Relaxed surfaces of MnMo2Al2Ru3 (Pn-3m)

Miller indices refer to the conventional cell with roughly a = 6.0 Å. A slab's termination, or an adsorbate's site, needn't be the most stable one. Unless it was free, the lattice is the bulk crystal's, which may come from another functional.

A (110) slab (24 Al, 12 Mn, 24 Mo and 36 Ru atoms), relaxed in r2SCAN with the first 32 atoms held:
96
Lattice="8.6013 0 0 0 12.1641 0 0 0 25.3317" pbc="T T F"
Mo 0 0 11.591
Mo 4.301 0 11.591
Ru 2.15 1.521 11.591
Mn 6.451 1.521 11.591
Al 0 3.041 11.591
Al 4.301 3.041 11.591
Mn 2.15 4.562 11.591
Ru 6.451 4.562 11.591
Mo 0 6.082 11.591
Mo 4.301 6.082 11.591
Ru 2.15 7.603 11.591
Mn 6.451 7.603 11.591
Al 0 9.123 11.591
Al 4.301 9.123 11.591
Mn 2.15 10.644 11.591
Ru 6.451 10.644 11.591
Al 2.15 0 13.741
Al 6.451 0 13.741
Ru 0 1.521 13.741
Ru 4.301 1.521 13.741
Mo 2.15 3.041 13.741
Mo 6.451 3.041 13.741
Ru 0 4.562 13.741
Ru 4.301 4.562 13.741
Al 2.15 6.082 13.741
Al 6.451 6.082 13.741
Ru 0 7.603 13.741
Ru 4.301 7.603 13.741
Mo 2.15 9.123 13.741
Mo 6.451 9.123 13.741
Ru 0 10.644 13.741
Ru 4.301 10.644 13.741
Mn 2.15 1.434 7.214
Al 0 3.041 7.187
Al 4.301 3.041 7.187
Mn 6.451 4.648 7.214
Mn 2.15 7.516 7.214
Al 0 9.123 7.187
Al 4.301 9.123 7.187
Mn 6.451 10.731 7.214
Mo 0 0 7.345
Mo 4.301 0 7.345
Mo 0 6.082 7.345
Mo 4.301 6.082 7.345
Ru 6.451 1.528 7.421
Ru 2.15 4.554 7.421
Ru 6.451 7.61 7.421
Ru 2.15 10.636 7.421
Mo 6.451 3.028 9.378
Mo 2.15 3.054 9.378
Mo 2.15 9.136 9.378
Mo 6.451 9.11 9.378
Al 6.451 0.012 9.453
Ru 0.041 1.527 9.452
Ru 4.26 1.527 9.452
Ru 4.341 4.555 9.452
Ru 8.561 4.555 9.452
Al 2.15 6.07 9.453
Al 6.451 6.094 9.453
Ru 0.041 7.609 9.452
Ru 4.26 7.609 9.452
Ru 4.341 10.637 9.452
Ru 8.561 10.637 9.452
Al 2.15 12.152 9.453
Mn 2.15 1.522 15.895
Ru 6.451 1.532 15.873
Al 0 3.041 15.881
Al 4.301 3.041 15.881
Ru 2.15 4.55 15.873
Mn 6.451 4.56 15.895
Mn 2.15 7.605 15.895
Ru 6.451 7.614 15.873
Al 0 9.123 15.881
Al 4.301 9.123 15.881
Ru 2.15 10.632 15.873
Mn 6.451 10.642 15.895
Mo 0 0 15.968
Mo 4.301 0 15.968
Mo 0 6.082 15.968
Mo 4.301 6.082 15.968
Ru 0.033 1.518 17.91
Ru 4.268 1.518 17.91
Ru 4.333 4.564 17.91
Ru 8.569 4.564 17.91
Ru 0.033 7.6 17.91
Ru 4.268 7.6 17.91
Ru 4.333 10.646 17.91
Ru 8.569 10.646 17.91
Mo 2.15 2.99 17.971
Mo 6.451 3.092 17.971
Mo 2.15 9.072 17.971
Mo 6.451 9.174 17.971
Al 6.451 0.024 18.202
Al 2.15 6.059 18.202
Al 6.451 6.106 18.202
Al 2.15 12.141 18.202

A (111) slab (16 Al, 8 Mn, 16 Mo and 24 Ru atoms, net moment 0.7 μB), relaxed in r2SCAN with the first 24 atoms held:
64
Lattice="8.6013 0 0 -4.3007 7.449 0 0 0 27.7481" pbc="T T F"
Mn 2.15 1.241 11.679
Ru 6.451 1.241 11.679
Ru 0 4.966 11.679
Ru 4.301 4.966 11.679
Mo 0 2.483 12.557
Mo 4.301 2.483 12.557
Mo -2.15 6.207 12.557
Mo 2.15 6.207 12.557
Ru 0 0 13.435
Ru 4.301 0 13.435
Mn -2.15 3.724 13.435
Ru 2.15 3.724 13.435
Al 2.15 1.241 14.313
Al 6.451 1.241 14.313
Al 0 4.966 14.313
Al 4.301 4.966 14.313
Ru 0 2.483 15.191
Ru 4.301 2.483 15.191
Ru -2.15 6.207 15.191
Mn 2.15 6.207 15.191
Mo 0 0 16.069
Mo 4.301 0 16.069
Mo -2.15 3.724 16.069
Mo 2.15 3.724 16.069
Al 2.15 6.207 7.447
Al 0.052 2.453 7.498
Al 4.249 2.453 7.498
Al -2.15 6.267 7.498
Mn -2.15 3.724 8.305
Ru 2.15 3.747 8.374
Ru 0.019 7.438 8.374
Ru 4.281 7.438 8.374
Mo 2.15 1.241 8.931
Mo 6.451 1.278 8.855
Mo -0.031 4.948 8.855
Mo 4.332 4.948 8.855
Ru -0.018 2.493 10.04
Ru 4.318 2.493 10.04
Ru -2.15 6.187 10.04
Mn 2.15 6.207 9.998
Al 0.014 0.008 10.834
Al 4.287 0.008 10.834
Al -2.15 3.724 10.836
Al 2.15 3.709 10.834
Mn 2.15 1.241 16.907
Ru 6.451 1.241 16.905
Ru 0 4.966 16.905
Ru 4.3 4.966 16.905
Al 0.016 2.474 17.793
Al 4.285 2.474 17.793
Al -2.15 6.226 17.793
Al 2.15 6.207 17.813
Ru 2.15 3.745 18.742
Ru 0.018 7.439 18.742
Ru 4.283 7.439 18.742
Mn -2.15 3.724 18.761
Mo 2.15 1.241 19.472
Mo 6.451 1.305 19.503
Mo -0.055 4.934 19.503
Mo 4.356 4.934 19.503
Ru -0.079 2.529 20.261
Ru 4.38 2.529 20.261
Ru -2.15 6.116 20.261
Mn 2.15 6.207 20.436

A (100) slab (16 Al, 8 Mn, 16 Mo and 24 Ru atoms), relaxed in r2SCAN with the first 32 atoms held:
64
Lattice="8.6013 0 0 0 8.6013 0 0 0 25.2236" pbc="T T F"
Ru 2.15 0 10.331
Ru 6.451 0 10.331
Mn 0 2.15 10.331
Ru 4.301 2.15 10.331
Ru 2.15 4.301 10.331
Ru 6.451 4.301 10.331
Ru 0 6.451 10.331
Mn 4.301 6.451 10.331
Mo 0 0 11.852
Mo 4.301 0 11.852
Al 2.15 2.15 11.852
Al 6.451 2.15 11.852
Mo 0 4.301 11.852
Mo 4.301 4.301 11.852
Al 2.15 6.451 11.852
Al 6.451 6.451 11.852
Ru 2.15 0 13.372
Ru 6.451 0 13.372
Ru 0 2.15 13.372
Mn 4.301 2.15 13.372
Ru 2.15 4.301 13.372
Ru 6.451 4.301 13.372
Mn 0 6.451 13.372
Ru 4.301 6.451 13.372
Al 0 0 14.893
Al 4.301 0 14.893
Mo 2.15 2.15 14.893
Mo 6.451 2.15 14.893
Al 0 4.301 14.893
Al 4.301 4.301 14.893
Mo 2.15 6.451 14.893
Mo 6.451 6.451 14.893
Mn 4.301 2.15 7.026
Mn 0 6.451 7.026
Ru 2.15 0 7.446
Ru 6.451 0 7.446
Ru 2.15 4.301 7.446
Ru 6.451 4.301 7.446
Ru 0 2.15 7.451
Ru 4.301 6.451 7.451
Mo 2.12 2.15 8.682
Mo 6.482 2.15 8.682
Mo 2.181 6.451 8.682
Mo 6.42 6.451 8.682
Al 4.301 0.044 8.77
Al 0 4.345 8.77
Al 4.301 4.257 8.77
Al 0 8.557 8.77
Ru 2.15 0 16.423
Ru 6.451 0 16.423
Mn 0 2.15 16.357
Ru 4.301 2.15 16.44
Ru 2.15 4.301 16.423
Ru 6.451 4.301 16.423
Ru 0 6.451 16.44
Mn 4.301 6.451 16.357
Mo 0 0.324 17.834
Mo 0 3.977 17.834
Mo 4.301 4.624 17.834
Mo 4.301 8.278 17.834
Al 2.184 2.15 17.905
Al 6.417 2.15 17.905
Al 2.117 6.451 17.905
Al 6.485 6.451 17.905
